Relaxed surfaces of NbNOF6 (P-1)

Miller indices refer to the conventional cell with roughly a = 6.8 Å, b = 7.2 Å, c = 6.8 Å, alpha = 62.1°, beta = 63.8°, gamma = 61.3°. A slab's termination, or an adsorbate's site, needn't be the most stable one. Unless it was free, the lattice is the bulk crystal's, which may come from another functional.

A (101) slab (72 F, 12 N, 12 Nb and 12 O atoms), relaxed in r2SCAN with the first 44 atoms held:
108
Lattice="7.2047 0 0 -0.068 14.3817 0 0 0 30.274" pbc="T T F"
O 3.451 0.182 12.217
N 0.118 3.751 12.164
O 3.417 7.372 12.217
N 0.084 10.942 12.164
O 0.106 3.657 13.23
O 0.072 10.848 13.23
N 3.439 0.087 13.283
N 3.405 7.278 13.283
F 3.013 4.918 13.648
F 2.979 12.109 13.648
F 1.222 0.855 13.818
F 5.793 7.188 13.802
F 1.188 8.046 13.818
F 5.759 14.379 13.802
F 3.842 2.332 13.996
F 3.808 9.523 13.996
F 5.336 4.409 14.855
F 0.559 5.67 14.882
F 5.302 11.599 14.855
F 0.525 12.861 14.882
Nb 7.176 0.243 15.137
Nb 3.557 3.839 15.137
Nb 7.142 7.434 15.137
Nb 3.523 11.03 15.137
F 6.555 2.008 15.392
F 1.779 3.269 15.419
F 6.521 9.199 15.392
F 1.745 10.46 15.419
F 3.272 5.346 16.278
F 3.238 12.537 16.278
F 1.321 0.489 16.472
F 5.892 6.823 16.456
F 1.287 7.68 16.472
F 5.858 14.014 16.456
F 4.101 2.759 16.626
F 4.067 9.95 16.626
N 3.709 0.399 16.991
O 7.008 4.02 17.044
N 3.675 7.59 16.991
O 6.974 11.211 17.044
O 3.697 0.305 18.057
N 6.996 3.926 18.11
O 3.663 7.496 18.057
N 6.962 11.117 18.11
O 7.131 3.607 7.619
O 7.097 10.797 7.619
N 7.08 3.629 8.693
N 7.046 10.82 8.693
F 6.737 1.189 8.844
F 6.703 8.38 8.844
F 4.864 4.084 8.945
F 4.83 11.274 8.945
F 2.277 3.374 8.956
F 2.243 10.564 8.956
F 0.206 5.801 9.05
F 0.172 12.992 9.05
F 1.75 0.588 10.187
F 4.204 1.833 10.196
F 1.716 7.779 10.187
F 4.17 9.024 10.196
Nb 7.162 0.051 10.328
Nb 3.599 3.605 10.335
Nb 7.128 7.242 10.328
Nb 3.565 10.796 10.335
F 2.972 5.357 10.586
F 5.379 6.611 10.582
F 2.938 12.548 10.586
F 5.345 13.801 10.582
F 6.823 1.516 11.495
F 6.789 8.707 11.495
F 2.316 3.011 11.625
F 4.968 3.922 11.63
F 2.282 10.202 11.625
F 4.934 11.113 11.63
F 0.463 6.061 11.745
F 0.429 13.252 11.745
F 6.652 1.617 18.529
F 6.618 8.808 18.529
F 2.146 3.755 18.644
F 4.798 4.667 18.649
F 2.112 10.946 18.644
F 4.764 11.858 18.649
F 0.291 6.162 18.779
F 0.257 13.353 18.779
F 1.735 1.067 19.692
F 4.142 2.32 19.688
F 1.701 8.258 19.692
F 4.108 9.511 19.688
Nb 7.19 0.435 19.946
Nb 3.515 4.072 19.939
Nb 7.156 7.626 19.946
Nb 3.481 11.263 19.939
F 2.91 5.844 20.078
F 5.364 7.09 20.087
F 2.876 13.035 20.078
F 5.33 14.281 20.087
F 6.908 1.877 21.224
F 6.874 9.068 21.224
F 2.25 3.594 21.329
F 4.838 4.304 21.318
F 2.216 10.785 21.329
F 4.804 11.495 21.318
F 0.377 6.488 21.43
F 0.343 13.679 21.43
N 0.034 4.048 21.581
N 0 11.239 21.581
O -0.017 4.071 22.655
O -0.051 11.262 22.655

A (011) slab (72 F, 12 N, 12 Nb and 12 O atoms), relaxed in r2SCAN with the first 44 atoms held:
108
Lattice="7.1652 0 0 0.7448 13.7538 0 0 0 29.9293" pbc="T T F"
N 6.867 3.856 12.28
N 7.239 10.733 12.28
O 0.375 3.032 12.389
O 0.748 9.909 12.389
O 3.292 0.532 12.465
O 3.665 7.409 12.465
N 4.339 6.585 12.574
N 4.711 13.461 12.574
F 2.878 3.153 13.299
F 3.25 10.03 13.299
F 5.866 0.761 13.609
F 6.239 7.638 13.609
F 0.615 5.462 13.882
F 0.988 12.339 13.882
F 5.389 3.553 14.133
F 5.761 10.43 14.133
F 1.332 1.053 14.159
F 1.705 7.93 14.159
F 3.52 5.427 14.536
F 3.892 12.304 14.536
Nb 7.064 0.125 14.965
Nb 3.668 3.564 14.965
Nb 7.436 7.002 14.965
Nb 4.04 10.44 14.965
F 3.816 1.7 15.394
F 4.188 8.577 15.394
F 1.946 3.574 15.796
F 6.003 6.074 15.77
F 2.319 10.451 15.796
F 6.376 12.951 15.77
F 6.72 1.666 16.047
F 7.092 8.542 16.047
F 1.469 6.366 16.321
F 1.841 13.243 16.321
F 4.458 3.974 16.63
F 4.83 10.851 16.63
N 2.997 0.543 17.355
N 3.369 7.42 17.355
O 6.96 4.095 17.54
O 4.043 6.595 17.464
O 7.333 10.972 17.54
O 4.415 13.472 17.464
N 0.469 3.271 17.649
N 0.841 10.148 17.649
O 7.115 3.611 7.156
O 7.487 10.487 7.156
N 7.155 3.885 8.199
F 7.145 6.057 8.193
N 7.528 10.762 8.199
F 7.518 12.934 8.193
F 2.429 4.064 8.526
F 2.801 10.941 8.526
F 4.125 1.969 8.713
F 4.498 8.846 8.713
F 5.097 4.389 8.765
F 5.469 11.265 8.765
F 6.987 1.709 9.177
F 7.36 8.586 9.177
F 2.237 6.863 9.308
F 2.609 13.739 9.308
Nb 3.733 3.454 9.783
Nb 4.105 10.331 9.783
Nb 0.467 6.847 9.905
Nb 0.839 13.724 9.905
F 0.605 5.034 10.556
F 5.84 6.844 10.569
F 0.977 11.91 10.556
F 6.212 13.721 10.569
F 2.376 2.52 10.685
F 2.748 9.397 10.685
F 3.545 4.991 10.914
F 3.917 11.868 10.914
F 5.069 2.873 11.041
F 5.441 9.749 11.041
F 0.688 0.569 11.582
F 1.061 7.446 11.582
F 6.647 6.558 18.347
F 7.02 13.435 18.347
F 2.266 4.255 18.888
F 2.639 11.132 18.888
F 3.791 2.136 19.016
F 4.163 9.013 19.016
F 4.96 4.607 19.244
F 5.332 11.484 19.244
F 1.496 0.283 19.361
F 6.73 2.094 19.373
F 1.868 7.16 19.361
F 7.103 8.971 19.373
Nb 6.869 0.28 20.024
Nb 7.241 7.157 20.024
Nb 3.603 3.673 20.146
Nb 3.975 10.55 20.146
F 5.099 0.265 20.622
F 5.471 7.142 20.622
F 0.348 5.418 20.752
F 0.721 12.295 20.752
F 2.238 2.739 21.164
F 3.21 5.158 21.217
F 2.611 9.615 21.164
F 3.582 12.035 21.217
F 4.907 3.063 21.403
F 5.279 9.94 21.403
F 0.19 1.07 21.736
N 0.18 3.242 21.731
F 0.562 7.947 21.736
N 0.552 10.119 21.731
O 0.22 3.517 22.773
O 0.593 10.394 22.773

A (1-10) slab (36 F, 6 N, 6 Nb and 6 O atoms), relaxed in r2SCAN with the first 20 atoms held:
54
Lattice="6.8987 0 0 -0.2977 10.1989 0 0 0 25.3705" pbc="T T F"
F -0.041 5.887 10.872
F 2.868 9.315 10.944
F 2.909 6.262 11.263
F 4.531 4.184 11.726
F 3.627 1.599 11.933
F 1.843 3.819 11.889
O 6.337 2.305 12.286
N 6.014 7.62 12.376
F 1.399 0.305 12.663
Nb 3.125 5.003 12.685
F 4.851 9.701 12.707
Nb 2.976 10.103 12.685
N 0.236 2.386 12.994
O -0.087 7.702 13.085
F 2.623 8.408 13.437
F 4.406 6.188 13.481
F 1.719 5.823 13.644
F 3.341 3.745 14.108
F 3.381 0.691 14.426
F 6.291 4.12 14.498
F 6.53 4.501 7.364
F 6.674 1.117 7.677
F 5.422 8.897 8.342
F 1.324 9.492 8.288
F 0.591 6.775 8.454
O 3.017 7.587 8.738
N 2.669 2.574 9.01
F 4.958 5.738 9.045
F 1.751 4.546 9.106
Nb -0.113 5.148 9.097
Nb -0.249 10.145 9.108
N 3.752 7.652 9.516
O 3.532 2.65 9.647
F 6.37 3.458 9.828
F 1.226 1.228 10.003
F 5.527 0.762 10.062
F -0.047 8.895 10.56
F 6.297 1.111 14.811
F 0.723 9.244 15.308
F 5.024 8.779 15.368
F -0.12 6.548 15.543
O 2.718 7.357 15.724
N 2.498 2.354 15.855
F 1.291 4.269 16.326
Nb 6.363 4.859 16.274
F 4.498 5.461 16.265
Nb 6.201 10.061 16.262
N 3.58 7.433 16.361
O 3.232 2.419 16.632
F 5.659 3.232 16.916
F 0.827 1.11 17.028
F 4.926 0.515 17.082
F 6.475 8.889 17.694
F 6.619 5.506 18.006

A (112) slab (36 F, 6 N, 6 Nb and 6 O atoms), relaxed in r2SCAN with the first 20 atoms held:
54
Lattice="7.1195 0 0 0.2607 10.1999 0 0 0 25.3895" pbc="T T F"
F 3.33 0.563 10.834
F 6.969 4.852 11.112
F 4.22 4.04 11.341
F 2.515 6.091 11.363
N 0.181 2.729 12.196
F 2.836 8.641 12.33
F 4.964 6.433 12.445
O 0.405 7.606 12.359
F 5.362 9.477 12.477
Nb 3.39 0.105 12.695
Nb 3.52 5.205 12.695
F 1.678 0.933 12.913
F 2.076 3.977 12.945
O 6.635 2.804 13.031
F 4.204 1.769 13.059
N 6.859 7.681 13.193
F 4.524 4.319 14.026
F 2.82 6.37 14.048
F 7.19 5.558 14.277
F 3.71 9.847 14.556
F 6.938 5.687 7.404
F 0.843 9.421 8.03
F 5.594 0.994 8.058
F 5.944 3.709 8.913
N 3.972 7.896 8.936
O 3.617 2.647 8.97
F 1.058 1.552 9.087
F 1.501 4.433 9.071
Nb 6.922 5.295 9.229
Nb 6.792 0.25 9.307
F 5.181 6.165 9.457
F 0.584 6.968 9.621
F 5.66 9.116 9.583
O 3.227 7.992 9.705
N 2.999 2.7 9.844
F 6.081 1.437 10.658
F 0.848 9.578 10.712
F 6.191 0.832 14.678
F 0.959 8.973 14.731
N 4.041 7.71 15.546
O 3.813 2.418 15.684
F 1.38 1.294 15.807
F 6.455 3.442 15.768
F 1.859 4.245 15.933
Nb 7.367 10.16 16.083
Nb 7.237 5.115 16.16
F 5.538 5.977 16.318
F 5.982 8.858 16.302
O 3.423 7.763 16.419
N 3.068 2.514 16.453
F 1.096 6.701 16.477
F 1.446 9.416 17.331
F 6.196 0.989 17.359
F 7.221 4.723 17.985
